Relaxed structures: Pm-3m MgPd(111) on Fd-3m LaNi2(111)

4 cells of MgPd(111) on 3 of LaNi2(111), with [1-10] along [1-21]; the film is strained by +0.3% and +0.3% in the plane and +0.0% along its normal. The learned potential PET-MAD placed the film on the substrate, for up to three pairs of terminations. DFT then relaxed up to 6 Å on each side of the interface, with the rest of the substrate held and the rest of the film rigid, and the same atoms of each slab alone.

The interface (18 La, 28 Mg, 36 Ni and 28 Pd atoms), relaxed in r2SCAN+rVV10:
110
Lattice="0 8.9122 0 -7.7181 -4.4561 0 0 0 38.4" pbc="T T F"
La -7.705 -4.446 6.646
La -5.132 0.01 6.646
La -2.559 4.466 6.646
Ni -6.442 -2.217 8.171
Ni -7.705 -0.021 8.172
Ni -2.56 -0.021 8.172
Ni -6.405 2.237 8.171
Ni -3.87 2.239 8.171
Ni -1.26 2.237 8.171
Ni -5.133 4.435 8.172
Ni -3.833 6.693 8.171
Ni -1.297 6.695 8.171
La -5.139 -0.005 9.755
La -7.711 4.451 9.755
La -2.566 4.451 9.755
Ni -7.713 -1.488 10.264
Ni -5.14 2.968 10.264
Ni -2.568 7.424 10.264
La -7.716 1.481 10.769
La -2.571 1.481 10.769
La -5.143 5.937 10.769
Ni -6.432 -0.743 12.332
Ni -3.859 -0.743 12.332
Ni -1.286 -0.743 12.332
Ni -5.145 1.485 12.332
Ni 0 1.485 12.332
Ni -6.432 3.713 12.332
Ni -3.859 3.713 12.332
Ni -1.286 3.713 12.332
Ni -2.573 5.941 12.332
La -2.579 1.504 13.909
La -5.142 5.932 13.908
La -0.019 5.941 13.904
Ni -5.147 -0.001 14.361
Ni -0.002 0 14.432
Ni -2.574 4.457 14.371
La -7.685 -1.488 15.047
La -2.586 -1.464 15.047
La -5.157 2.941 15.054
Ni -5.136 -1.416 16.435
Ni -6.385 0.698 16.43
Ni -3.927 0.722 16.436
Ni -2.634 3.012 16.429
Ni -1.289 5.125 16.425
Ni -3.795 5.231 16.43
Ni -6.457 -3.663 16.497
Ni -1.317 0.694 16.489
Ni -7.664 2.959 16.496
Ni -4.968 -2.763 18.33
Ni -7.629 1.232 18.328
Ni -2.834 1.525 18.328
La -2.143 7.165 18.35
La -0.449 2.729 18.35
La -5.121 3.48 18.354
Pd -2.565 4.458 19.993
Pd -6.372 -2.238 20.323
Pd -2.598 0.049 20.323
Pd -6.454 2.154 20.32
Mg -7.711 4.442 20.896
Mg -3.785 2.227 20.997
Mg -0.029 4.493 21.005
Mg -3.887 6.621 20.999
Pd -1.225 2.224 21.828
Pd -5.158 4.396 21.823
Pd -1.315 6.715 21.82
Pd -5.138 -0.004 21.866
Mg -2.571 4.439 22.732
Mg -6.425 -2.248 22.878
Mg -2.57 -0.019 22.878
Mg -6.431 2.212 22.879
Pd -3.845 2.211 23.699
Pd -7.717 4.432 23.694
Pd -0.017 4.436 23.706
Pd -3.854 6.645 23.706
Mg -5.146 -0.025 24.585
Mg -1.291 2.208 24.582
Mg -5.138 4.429 24.581
Mg -1.29 6.65 24.582
Pd -6.433 -2.257 25.52
Pd -2.574 -0.029 25.52
Pd -6.433 2.199 25.52
Pd -2.574 4.427 25.52
Mg -3.861 2.199 26.428
Mg -0.002 4.427 26.428
Mg -3.861 6.655 26.428
Mg -0.002 8.883 26.428
Pd -5.146 -0.03 27.321
Pd -1.287 2.198 27.321
Pd -5.146 4.426 27.321
Pd -1.287 6.654 27.321
Mg -6.434 -2.258 28.193
Mg -2.575 -0.03 28.193
Mg -6.434 2.198 28.193
Mg -2.575 4.426 28.193
Pd -3.86 2.198 29.12
Pd -0.001 4.426 29.12
Pd -3.86 6.654 29.12
Pd -0.001 8.883 29.12
Mg -5.147 -0.028 30.071
Mg -1.288 2.2 30.071
Mg -5.147 4.428 30.071
Mg -1.288 6.656 30.071
Pd -6.434 -2.255 30.808
Pd -2.575 -0.027 30.808
Pd -6.434 2.201 30.808
Pd -2.575 4.429 30.808
Mg -3.862 2.202 31.839
Mg -0.003 4.43 31.839
Mg -3.862 6.658 31.839
Mg -0.003 8.886 31.839

The strained slab of Pm-3m MgPd(111) alone (28 Mg and 28 Pd atoms), relaxed in r2SCAN+rVV10:
56
Lattice="0 8.9122 0 -7.7181 -4.4561 0 0 0 25.6" pbc="T T F"
Pd -7.532 0.056 7.042
Pd -3.673 2.284 7.042
Pd -7.532 4.512 7.042
Pd -3.673 6.74 7.042
Mg -4.956 0.063 7.623
Mg -1.097 2.291 7.623
Mg -4.956 4.519 7.623
Mg -1.097 6.747 7.623
Pd -6.24 -2.162 8.577
Pd -2.381 0.067 8.577
Pd -6.24 2.295 8.577
Pd -2.381 4.523 8.577
Mg -7.525 0.068 9.535
Mg -3.666 2.296 9.535
Mg -7.525 4.524 9.535
Mg -3.666 6.752 9.535
Pd -4.954 0.065 10.417
Pd -1.095 2.293 10.417
Pd -4.954 4.521 10.417
Pd -1.095 6.749 10.417
Mg -6.244 -2.17 11.293
Mg -2.385 0.058 11.293
Mg -6.244 2.287 11.293
Mg -2.385 4.514 11.293
Pd -7.53 0.059 12.222
Pd -3.671 2.287 12.222
Pd -7.53 4.515 12.222
Pd -3.671 6.743 12.222
Mg -4.957 0.059 13.129
Mg -1.098 2.287 13.129
Mg -4.957 4.515 13.129
Mg -1.098 6.743 13.129
Pd -6.243 -2.169 14.023
Pd -2.384 0.059 14.023
Pd -6.243 2.287 14.023
Pd -2.384 4.515 14.023
Mg -7.53 0.058 14.895
Mg -3.671 2.286 14.895
Mg -7.53 4.514 14.895
Mg -3.671 6.742 14.895
Pd -4.957 0.059 15.822
Pd -1.098 2.287 15.822
Pd -4.957 4.515 15.822
Pd -1.098 6.743 15.822
Mg -6.244 -2.167 16.772
Mg -2.385 0.061 16.772
Mg -6.244 2.289 16.772
Mg -2.385 4.517 16.772
Pd -7.53 0.062 17.51
Pd -3.671 2.29 17.51
Pd -7.53 4.518 17.51
Pd -3.671 6.746 17.51
Mg -4.958 0.062 18.54
Mg -1.099 2.29 18.54
Mg -4.958 4.518 18.54
Mg -1.099 6.746 18.54

The interface (18 La, 28 Mg, 36 Ni and 28 Pd atoms), relaxed in r2SCAN+rVV10:
110
Lattice="0 8.9122 0 -7.7181 -4.4561 0 0 0 38.4" pbc="T T F"
La -7.714 1.48 6.792
La -2.568 1.48 6.792
La -5.141 5.936 6.792
Ni -7.708 -1.478 6.869
Ni -2.563 -1.478 6.869
Ni -5.136 2.978 6.869
Ni -7.713 -3.034 8.625
Ni -6.374 -0.717 8.63
Ni -3.91 -0.718 8.627
Ni -5.14 1.422 8.625
Ni -6.483 3.738 8.627
Ni -3.802 3.739 8.63
Ni -1.337 3.738 8.627
Ni -2.567 5.878 8.625
Ni -1.229 8.195 8.63
La -7.712 1.477 10.084
La -2.566 1.477 10.084
La -5.139 5.933 10.084
Ni -5.141 -0.005 10.718
Ni -7.714 4.452 10.718
Ni -2.568 4.452 10.718
La -7.714 -1.492 11.169
La -5.141 2.964 11.169
La -2.568 7.42 11.169
Ni -6.432 -3.713 12.75
Ni -5.145 -1.485 12.75
Ni -6.432 0.743 12.75
Ni -3.859 0.743 12.75
Ni -1.286 0.743 12.75
Ni -2.573 2.971 12.75
Ni -3.859 5.199 12.75
Ni -1.286 5.199 12.75
Ni 0 7.427 12.75
La -7.428 -1.297 14.346
La -2.899 -1.315 14.387
La -5.156 2.708 14.382
Ni -2.507 1.541 14.846
Ni -5.127 5.828 14.776
Ni -0.09 5.995 14.845
La -0.057 -0.031 15.32
La -2.536 4.479 15.318
Ni -6.448 -2.357 16.674
Ni -2.419 0.034 16.918
La -5.056 0.262 16.867
Ni -3.607 2.451 16.929
Ni -5.191 4.419 16.886
Ni -0.093 4.452 16.926
Ni -3.921 6.545 16.868
Ni -1.177 2.187 16.96
Ni -6.683 2.304 16.955
Ni -1.405 6.625 17.014
La -2.469 4.428 18.741
La -0.15 8.563 18.822
La -6.018 -2.005 19.039
Pd -5.152 2.843 18.997
Pd -3.022 -1.367 19.08
Pd -2.61 1.41 19.113
Pd -7.188 0.93 19.29
Mg -4.762 0.466 20.616
Mg -1.103 2.317 20.984
Mg -4.963 4.457 21.015
Mg -1.242 6.572 20.961
Pd -2.332 0.026 21.615
Pd -6.344 2.334 21.648
Pd -6.27 -2.21 21.856
Pd -2.427 4.469 21.903
Mg -3.703 -2.113 22.524
Mg -7.484 0.072 22.509
Mg -3.685 2.254 22.634
Mg -7.563 4.496 22.624
Pd -4.981 0.045 23.461
Pd -1.105 2.299 23.592
Pd -4.955 4.521 23.604
Pd -1.114 6.731 23.567
Mg -2.406 0.05 24.399
Mg -6.251 2.274 24.406
Mg -6.246 -2.159 24.49
Mg -2.384 4.523 24.504
Pd -7.535 0.059 25.352
Pd -3.676 2.287 25.352
Pd -7.535 4.515 25.352
Pd -3.676 6.743 25.352
Mg -4.962 0.059 26.259
Mg -1.103 2.287 26.259
Mg -4.962 4.515 26.259
Mg -1.103 6.743 26.259
Pd -6.248 -2.17 27.153
Pd -2.389 0.058 27.153
Pd -6.248 2.286 27.153
Pd -2.389 4.514 27.153
Mg -7.535 0.058 28.025
Mg -3.676 2.286 28.025
Mg -7.535 4.514 28.025
Mg -3.676 6.742 28.025
Pd -4.962 0.058 28.952
Pd -1.103 2.286 28.952
Pd -4.962 4.514 28.952
Pd -1.103 6.742 28.952
Mg -6.249 -2.168 29.902
Mg -2.39 0.06 29.902
Mg -6.249 2.288 29.902
Mg -2.39 4.516 29.902
Pd -7.535 0.061 30.64
Pd -3.676 2.289 30.64
Pd -7.535 4.517 30.64
Pd -3.676 6.745 30.64
Mg -4.963 0.061 31.67
Mg -1.104 2.289 31.67
Mg -4.963 4.518 31.67
Mg -1.104 6.746 31.67

The interface (18 La, 28 Mg, 36 Ni and 28 Pd atoms), relaxed in r2SCAN+rVV10:
110
Lattice="0 8.9122 0 -7.7181 -4.4561 0 0 0 38.4" pbc="T T F"
La -7.705 -4.446 6.816
La -5.132 0.01 6.816
La -2.559 4.466 6.816
Ni -6.442 -2.217 8.341
Ni -7.705 -0.021 8.343
Ni -2.56 -0.021 8.343
Ni -6.405 2.237 8.341
Ni -3.87 2.239 8.341
Ni -1.26 2.237 8.341
Ni -5.133 4.435 8.343
Ni -3.833 6.693 8.341
Ni -1.297 6.695 8.341
La -5.139 -0.005 9.925
La -7.711 4.451 9.925
La -2.566 4.451 9.925
Ni -7.713 -1.488 10.435
Ni -5.14 2.968 10.435
Ni -2.568 7.424 10.435
La -7.716 1.481 10.939
La -2.571 1.481 10.939
La -5.143 5.937 10.939
Ni -6.432 -0.743 12.503
Ni -3.859 -0.743 12.503
Ni -1.286 -0.743 12.503
Ni -5.145 1.485 12.503
Ni 0 1.485 12.503
Ni -6.432 3.713 12.503
Ni -3.859 3.713 12.503
Ni -1.286 3.713 12.503
Ni -2.573 5.941 12.503
La -7.573 1.526 14.07
La -2.723 1.607 14.092
La -5.198 5.774 14.103
Ni -5.108 -0.052 14.535
Ni -0.055 0.035 14.553
Ni -2.564 4.438 14.629
La -2.551 7.389 14.957
La -0.024 2.939 15.199
La -5.199 2.964 15.941
Ni -6.443 0.56 16.508
Ni -5.129 -1.491 16.639
Ni -3.74 0.653 16.579
Ni -0.13 7.539 16.617
Ni -6.556 -3.68 16.703
Ni -1.268 0.755 16.725
Ni -1.263 5.148 16.714
Ni -3.814 5.189 16.695
Ni -2.515 2.963 16.831
La -2.59 7.23 18.155
Ni -7.325 1.692 18.387
Ni -5.325 -2.926 18.57
Mg -5.09 0.599 18.609
La -0.138 3.055 18.668
Ni -2.527 1.237 18.756
Mg -7.583 4.281 19.094
La -4.204 3.665 19.361
Mg -0.879 5.681 20.439
Mg -4.686 -1.283 20.506
Pd -1.979 -0.858 20.97
Pd -6 1.118 20.985
Pd -6.066 -3.377 21.065
Pd -1.962 3.338 21.165
Mg -3.412 1.174 21.787
Mg -7.188 3.341 21.994
Mg -3.358 5.61 22.047
Mg -7.191 -1.086 22.073
Pd -0.811 1.144 22.814
Pd -4.639 3.364 22.804
Pd -4.639 -1.048 23.017
Pd -0.799 5.587 22.995
Mg -5.959 -3.337 23.788
Mg -2.07 -1.059 23.762
Mg -5.925 1.176 23.768
Mg -2.103 3.342 23.828
Pd -7.231 -1.079 24.746
Pd -3.378 1.14 24.683
Pd -7.247 3.356 24.724
Pd -3.388 5.604 24.733
Mg -4.669 -1.089 25.612
Mg -0.81 1.139 25.612
Mg -4.669 3.367 25.612
Mg -0.81 5.595 25.612
Pd -5.955 -3.317 26.519
Pd -2.096 -1.089 26.519
Pd -5.955 1.139 26.519
Pd -2.096 3.367 26.519
Mg -7.243 -1.09 27.431
Mg -3.384 1.138 27.431
Mg -7.243 3.366 27.431
Mg -3.384 5.594 27.431
Pd -4.67 -1.09 28.293
Pd -0.811 1.139 28.293
Pd -4.67 3.367 28.293
Pd -0.811 5.595 28.293
Mg -5.958 -3.318 29.179
Mg -2.099 -1.09 29.179
Mg -5.958 1.138 29.179
Mg -2.099 3.366 29.179
Pd -7.242 -1.088 30.168
Pd -3.383 1.14 30.168
Pd -7.242 3.368 30.168
Pd -3.383 5.596 30.168
Mg -4.671 -1.088 31.058
Mg -0.812 1.14 31.058
Mg -4.671 3.368 31.058
Mg -0.812 5.596 31.058
Pd -5.957 -3.316 31.679
Pd -2.098 -1.088 31.679
Pd -5.957 1.14 31.679
Pd -2.098 3.368 31.679

The strained slab of Pm-3m MgPd(111) alone (28 Mg and 28 Pd atoms), relaxed in r2SCAN+rVV10:
56
Lattice="0 8.9122 0 -7.7181 -4.4561 0 0 0 25.6" pbc="T T F"
Mg -4.65 -1.085 7.072
Mg -0.792 1.144 7.072
Mg -4.651 3.372 7.072
Mg -0.792 5.599 7.072
Pd -5.934 -3.308 8.063
Pd -2.076 -1.08 8.063
Pd -5.935 1.148 8.063
Pd -2.075 3.376 8.063
Mg -7.225 -1.089 8.802
Mg -3.367 1.14 8.802
Mg -7.226 3.368 8.801
Mg -3.366 5.595 8.802
Pd -4.656 -1.096 9.761
Pd -0.798 1.132 9.76
Pd -4.657 3.36 9.761
Pd -0.797 5.588 9.761
Mg -5.943 -3.323 10.683
Mg -2.083 -1.095 10.683
Mg -5.942 1.133 10.683
Mg -2.083 3.361 10.683
Pd -7.23 -1.097 11.569
Pd -3.371 1.13 11.569
Pd -7.23 3.358 11.569
Pd -3.371 5.587 11.569
Mg -4.663 -1.107 12.471
Mg -0.804 1.121 12.471
Mg -4.663 3.349 12.471
Mg -0.804 5.577 12.471
Pd -5.949 -3.335 13.378
Pd -2.09 -1.107 13.378
Pd -5.949 1.121 13.378
Pd -2.09 3.349 13.378
Mg -7.238 -1.108 14.291
Mg -3.378 1.12 14.291
Mg -7.238 3.348 14.291
Mg -3.378 5.577 14.291
Pd -4.664 -1.107 15.152
Pd -0.805 1.121 15.152
Pd -4.664 3.349 15.152
Pd -0.805 5.577 15.152
Mg -5.952 -3.335 16.038
Mg -2.093 -1.107 16.038
Mg -5.952 1.121 16.038
Mg -2.093 3.349 16.038
Pd -7.236 -1.106 17.027
Pd -3.377 1.123 17.027
Pd -7.236 3.351 17.027
Pd -3.377 5.579 17.027
Mg -4.665 -1.106 17.917
Mg -0.806 1.122 17.917
Mg -4.665 3.35 17.917
Mg -0.806 5.578 17.917
Pd -5.951 -3.334 18.538
Pd -2.092 -1.106 18.538
Pd -5.951 1.122 18.538
Pd -2.092 3.35 18.538
